Relaxed structures from a DFT study of the aqueous equilibrium [Zr(OH)4(H2O)2] + NCS⁻ + H⁺ ⇌ [Zr(NCS)(OH)3(H2O)2] + H2O; ligand, in any protonation state: thiocyanate

They can include metastable forms and fragments. Learned potentials proposed many of the starting structures.

A dissolved species (1 C, 7 H, 1 N, 5 O, 1 S and 1 Zr atoms, singlet), relaxed in B3LYP-D4 in a continuum of water:
16
pbc="F F F"
Zr 0.539 -0.371 0.6
S 0.571 3.976 -1.92
C 0.584 2.59 -1.095
N 0.596 1.572 -0.486
O 0.863 0.421 2.395
O -1.698 0.332 0.683
O -0.279 -2.143 1.053
O 2.417 -0.87 0.174
O -0.098 -0.981 -1.572
H 0.27 0.755 3.08
H -2.006 1.068 0.131
H -2.399 -0.34 0.656
H -1.063 -2.605 0.728
H 2.789 -1.415 -0.533
H -0.33 -0.301 -2.225
H -0.756 -1.688 -1.67

A dissolved species (1 C, 9 H, 1 N, 6 O, 1 S and 1 Zr atoms, singlet), relaxed in B3LYP-D4 in a continuum of water:
19
pbc="F F F"
Zr 0.163 -0.274 0.294
S -2.909 3.744 0.001
C -1.928 2.462 0.118
N -1.21 1.523 0.205
O -0.966 -0.364 -1.841
O -1.433 -1.308 0.964
O 1.33 -1.465 -0.877
O 1.119 0.69 1.785
O 1.344 1.351 -1.051
O 1.025 -1.985 1.93
H 1.265 1.648 1.805
H 2.03 -2.022 -0.507
H 1.507 1.055 -1.961
H -0.941 -1.25 -2.239
H 1.97 -1.858 2.114
H -2.34 -1.179 0.652
H 0.92 2.221 -1.132
H 0.956 -2.889 1.583
H -1.9 -0.1 -1.843

A dissolved species (1 C, 5 H, 1 N, 4 O, 1 S and 1 Zr atoms, singlet), relaxed in B3LYP-D4 in a continuum of water:
13
pbc="F F F"
Zr 0.145 0.011 0.031
S -3.542 -3.122 1.238
C -2.349 -2.113 0.855
N -1.468 -1.367 0.573
O -1.092 1.554 -0.114
O 1.66 1.518 -0.831
O 1.146 -0.175 1.727
O 0.889 -1.207 -1.35
H -1.404 2.007 -0.911
H 0.743 -1.138 -2.306
H 2.583 1.244 -0.96
H 1.002 0.371 2.515
H 1.687 2.418 -0.467

A dissolved species (1 C, 7 H, 1 N, 5 O, 1 S and 1 Zr atoms, singlet), relaxed in B3LYP-D4 in a continuum of water:
16
pbc="F F F"
Zr -0.278 -0.309 0.337
S 0.064 3.731 3.243
C -0.046 2.419 2.317
N -0.128 1.451 1.634
O -1.645 0.48 -0.905
O 1.503 -1.099 0.829
O -0.241 -1.975 -1.257
O 1.13 0.888 -1.133
O -1.43 -1.355 1.586
H -1.636 0.734 -1.837
H 2.335 -1.195 0.346
H -0.656 -1.83 -2.122
H 0.585 -2.46 -1.419
H 2.044 0.608 -1.297
H 0.793 1.242 -1.971
H -2.395 -1.33 1.649

A dissolved species with 12 outer waters (1 C, 31 H, 1 N, 17 O, 1 S and 1 Zr atoms, singlet), relaxed in B3LYP-D4 in a continuum of water:
52
pbc="F F F"
Zr 1.719 -0.487 0.767
S 3.149 3.257 -2.282
C 2.64 2.043 -1.34
N 2.264 1.156 -0.653
O 2.688 0.368 2.257
O -0.146 0.828 1.054
O 0.577 -1.851 1.816
O 3.162 -1.739 0.184
O 0.496 -1.164 -1.098
H 2.457 0.486 3.206
H -0.341 1.625 0.472
H -1 0.317 1.076
H -0.373 -1.707 1.947
H 3.028 -2.43 -0.489
H 0.372 -0.592 -1.91
H -0.367 -1.625 -0.944
O 1.372 -2.218 4.4
H 0.642 -2.674 4.844
H 1.085 -2.129 3.454
O -2.457 -0.554 1.017
H -2.29 -1.381 0.501
H -2.869 -0.829 1.85
O -0.971 2.87 -0.381
H -1.897 2.532 -0.426
H -0.664 2.909 -1.317
O -0.34 1.843 3.674
H -0.269 1.501 2.755
H -1.246 1.635 3.948
O 1.763 0.492 4.883
H 1.562 -0.471 4.825
H 0.95 0.945 4.561
O 0.175 0.233 -3.326
H 0.038 1.21 -3.238
H -0.594 -0.089 -3.82
O -0.082 2.926 -2.992
H 0.835 3.262 -2.987
H -0.575 3.47 -3.654
O -1.722 -2.651 -0.525
H -1.147 -3.378 -0.165
H -2.264 -3.043 -1.226
O 1.886 -3.537 -1.664
H 1.376 -2.699 -1.707
H 1.957 -3.856 -2.576
O -3.474 1.682 -0.282
H -3.841 1.428 -1.142
H -3.198 0.836 0.14
O -1.473 4.426 -4.817
H -1.807 3.894 -5.557
H -2.266 4.831 -4.431
O 0.212 -4.249 0.518
H 0.448 -3.448 1.049
H 0.82 -4.206 -0.25

A dissolved species with 12 outer waters (1 C, 31 H, 1 N, 17 O, 1 S and 1 Zr atoms, singlet), relaxed in B3LYP-D4 in a continuum of water:
52
pbc="F F F"
Zr 0.294 -0.153 1.849
S 0.689 4.561 0.341
C 0.773 3.095 1.02
N 0.81 2.005 1.481
O -0.124 0.274 3.782
O -1.832 0.505 1.334
O -0.444 -2.04 1.647
O 2.195 -0.779 1.975
O 0.485 -0.134 -0.444
H 0.542 0.298 4.484
H -1.976 1.3 0.748
H -2.396 -0.223 0.983
H 0.211 -2.739 1.451
H 2.366 -1.724 1.779
H 0.756 0.684 -0.944
H -0.306 -0.485 -0.947
O 0.023 -2.97 -3.125
H 0.82 -2.807 -2.562
H -0.207 -3.9 -2.978
O 1.984 -3.453 1.066
H 2.43 -4.309 1.134
H 2.074 -3.165 0.123
O -1.684 2.554 4.01
H -2.056 2.673 3.124
H -1.132 1.739 3.931
O -1.549 -1.104 -1.891
H -1.091 -1.844 -2.363
H -2.121 -1.503 -1.197
O -2.779 -1.889 0.41
H -1.952 -2.153 0.902
H -3.496 -2.458 0.724
O -2.252 2.61 -0.265
H -1.619 3.338 -0.145
H -2.091 2.268 -1.181
O 3.928 0.566 0.344
H 3.317 0.097 0.969
H 4.679 0.847 0.886
O 0.964 1.966 -2.06
H 0.046 1.919 -2.416
H 1.01 2.827 -1.611
O -1.691 1.484 -2.672
H -1.731 0.51 -2.497
H -2.211 1.643 -3.474
O 2.025 -2.276 -1.384
H 1.553 -1.487 -1.032
H 2.935 -1.944 -1.589
O 4.49 -1.124 -1.724
H 5.229 -1.699 -1.477
H 4.371 -0.508 -0.955
O -4.878 3.068 0.522
H -5.423 3.108 -0.278
H -3.961 2.932 0.192

A dissolved species with 12 outer waters (1 C, 24 H, 1 N, 12 O and 1 S atoms, charge -1, singlet), relaxed in B3LYP-D4 in a continuum of water:
39
pbc="F F F"
S 1.354 1.64 3.12
C -0.034 1.558 2.246
N -1.028 1.488 1.611
O 0.548 0.586 -3.425
H 0.253 1.468 -3.081
H -0.218 0.234 -3.902
O 1.617 -3.422 -0.124
H 1.422 -2.62 -0.657
H 0.917 -3.408 0.572
O 3.495 -2.244 1.444
H 2.911 -2.777 0.84
H 4.339 -2.717 1.504
O 1.622 -1.713 3.436
H 1.506 -0.744 3.39
H 2.367 -1.899 2.82
O -1.287 -1.025 0.191
H -1.289 -0.205 0.73
H -0.433 -0.969 -0.315
O -0.182 2.983 -2.345
H -0.976 2.805 -1.778
H -0.471 3.645 -2.99
O -0.302 -3.028 1.876
H 0.308 -2.543 2.478
H -0.741 -2.324 1.347
O 1.057 -0.893 -1.17
H 1.709 -0.379 -0.635
H 0.905 -0.379 -2.001
O 2.945 0.295 0.465
H 2.517 0.747 1.219
H 3.259 -0.56 0.839
O -2.307 2.356 -0.751
H -2.647 1.512 -1.137
H -1.89 2.084 0.101
O -4.312 4.204 -0.34
H -5.007 3.751 0.161
H -3.614 3.517 -0.472
O -3.098 -0.134 -1.668
H -2.752 -0.325 -2.553
H -2.461 -0.565 -1.044

A dissolved species (1 C, 7 H, 1 N, 5 O, 1 S and 1 Zr atoms, singlet), relaxed in B3LYP-D4 in a continuum of water:
16
pbc="F F F"
Zr 0.395 -0.369 0.709
S -3.623 2.576 0.057
C -2.341 1.629 0.304
N -1.399 0.933 0.49
O -0.685 -1.281 -1.165
O 1.959 -1.402 0.001
O 1.09 1.194 -0.898
O -0.49 -1.715 1.873
O 1.226 0.738 2.138
H 1.849 1.476 2.097
H -0.132 -1.668 -1.863
H -0.977 -2.527 1.679
H 1.714 0.901 -1.582
H 2.361 -1.459 -0.875
H 0.442 1.76 -1.347
H -1.387 -0.787 -1.617

A dissolved species (1 C, 9 H, 1 N, 6 O, 1 S and 1 Zr atoms, singlet), relaxed in B3LYP-D4 in a continuum of water:
19
pbc="F F F"
Zr -0.025 0.244 -0.256
S -4.127 -1.698 -2.404
C -2.807 -1.074 -1.714
N -1.838 -0.616 -1.207
O 1.495 2.011 0.208
O -0.597 1.847 -1.347
O 1.34 -0.596 -1.485
O -0.25 -2.079 0.481
O -0.874 0.552 1.581
O 1.78 -0.507 1.356
H -1.383 1.359 1.753
H 0.374 -2.215 1.214
H 1.994 -1.297 -1.365
H 1.825 2.116 1.115
H -1.357 1.835 -1.946
H 1.75 -0.054 2.214
H -1.124 -2.319 0.827
H 1.136 2.875 -0.054
H 2.685 -0.383 1.029

A dissolved species (1 C, 5 H, 1 N, 4 O, 1 S and 1 Zr atoms, singlet), relaxed in B3LYP-D4 in a continuum of water:
13
pbc="F F F"
Zr -0.055 0.127 -0.026
S 2.194 -2.293 3.708
C 1.464 -1.513 2.506
N 0.925 -0.936 1.618
O -0.928 -1.517 -0.711
O -1.146 1.306 1.129
O -0.915 1.057 -1.956
O 1.612 1.051 -0.587
H -2.042 1.101 1.436
H -0.702 -2.039 -1.495
H 2.196 0.771 -1.308
H -0.759 2 -2.13
H -1.844 0.886 -2.184

A dissolved species (1 C, 7 H, 1 N, 5 O, 1 S and 1 Zr atoms, singlet), relaxed in B3LYP-D4 in a continuum of water:
16
pbc="F F F"
Zr 0.871 -0.155 -0.083
S -2.559 2.216 -2.886
C -1.433 1.463 -2.01
N -0.602 0.91 -1.368
O 1.619 -1.251 -1.564
O 2.226 1.3 -0.102
O 1.404 -1.211 1.533
O -0.393 1.059 1.476
O -1.003 -1.563 0.013
H 1.386 -2.125 -1.906
H 2.375 2.055 0.483
H 0.908 -1.556 2.288
H -0.546 0.678 2.355
H -1.226 1.485 1.216
H -1.154 -2.056 0.836
H -1.874 -1.252 -0.281

A dissolved species with 12 outer waters (1 C, 31 H, 1 N, 17 O, 1 S and 1 Zr atoms, singlet), relaxed in B3LYP-D4 in a continuum of water:
52
pbc="F F F"
Zr -0.507 1.267 -0.876
S -3.989 2.152 -4.335
C -2.726 1.938 -3.355
N -1.816 1.772 -2.613
O 0.598 -0.085 -1.817
O 0.631 2.86 -1.12
O 0.066 0.82 1.046
O -2.274 2.343 0.179
O -2.182 -0.437 -0.672
H 0.488 -1.033 -2.076
H 1.502 3.095 -0.726
H -0.486 1.083 1.803
H -2.361 2.047 1.122
H -3.142 2.113 -0.225
H -2.208 -0.827 0.244
H -3.076 -0.042 -0.802
O 0.486 -2.761 -2.379
H -0.464 -2.951 -2.199
H 0.972 -2.988 -1.557
O 3.12 3.339 0.038
H 3.154 4.148 0.569
H 3.107 2.604 0.692
O -4.5 1.073 -0.898
H -5.284 0.891 -0.356
H -4.839 1.294 -1.782
O 2.713 -0.939 3.489
H 1.891 -1.273 3.052
H 2.44 -0.693 4.386
O -2.201 -1.449 1.835
H -2.758 -2.216 2.038
H -1.262 -1.739 1.957
O 0.513 -1.69 1.958
H 0.988 -2.22 1.277
H 0.423 -0.787 1.554
O 3.066 -0.447 -0.701
H 3.031 0.084 0.132
H 2.204 -0.24 -1.146
O -2.275 1.204 2.633
H -2.748 1.443 3.445
H -2.404 0.237 2.503
O 2.702 1.088 1.565
H 1.72 1.05 1.42
H 2.855 0.487 2.329
O 2.022 -2.896 -0.041
H 2.676 -3.574 0.185
H 2.539 -2.075 -0.25
O -2.245 -2.899 -1.992
H -2.273 -2.023 -1.544
H -2.584 -3.525 -1.335
O 4.967 0.853 -2.229
H 4.3 0.358 -1.694
H 5.431 0.169 -2.734

A dissolved species with 12 outer waters (1 C, 31 H, 1 N, 17 O, 1 S and 1 Zr atoms, singlet), relaxed in B3LYP-D4 in a continuum of water:
52
pbc="F F F"
Zr 0.636 0.612 -0.416
S -3.425 2.582 -2.512
C -2.024 2.203 -1.802
N -1.003 1.894 -1.286
O 1.076 -0.005 -2.303
O 1.894 2.19 -0.302
O 1.791 -0.705 0.606
O -0.321 1.241 1.51
O -0.965 -0.983 -0.441
H 1.349 0.568 -3.033
H 2.717 2.062 0.21
H 1.921 -1.613 0.243
H -0.509 0.621 2.263
H -0.962 2.009 1.578
H -1.282 -1.469 0.365
H -1.735 -0.937 -1.076
O 1.59 -1.752 3.137
H 1.258 -2.627 2.829
H 1.738 -1.274 2.283
O 0.806 -2.572 -2.9
H 0.936 -1.591 -2.736
H 1.444 -2.804 -3.592
O -0.752 -0.525 3.487
H 0.14 -0.975 3.523
H -0.97 -0.25 4.39
O 0.45 -3.992 1.863
H -0.409 -3.522 1.794
H 0.898 -3.813 1.007
O -2.031 3.255 1.663
H -2.043 3.652 2.547
H -1.747 3.986 1.052
O 1.863 -3.278 -0.453
H 1.481 -3.122 -1.353
H 2.709 -3.726 -0.602
O 4 0.85 1.22
H 3.979 1.02 2.173
H 3.274 0.199 1.064
O -1.272 5.185 -0.084
H -1.256 6.069 0.313
H -0.347 5.028 -0.407
O 1.23 4.681 -1.028
H 1.902 5.287 -0.683
H 1.521 3.773 -0.739
O -1.8 -2.312 1.745
H -1.609 -1.685 2.485
H -2.743 -2.527 1.8
O -1.703 -2.449 -4.05
H -2.067 -3.344 -4.126
H -0.806 -2.568 -3.65
O -3.001 -0.977 -2.158
H -3.225 -0.097 -2.506
H -2.594 -1.475 -2.913
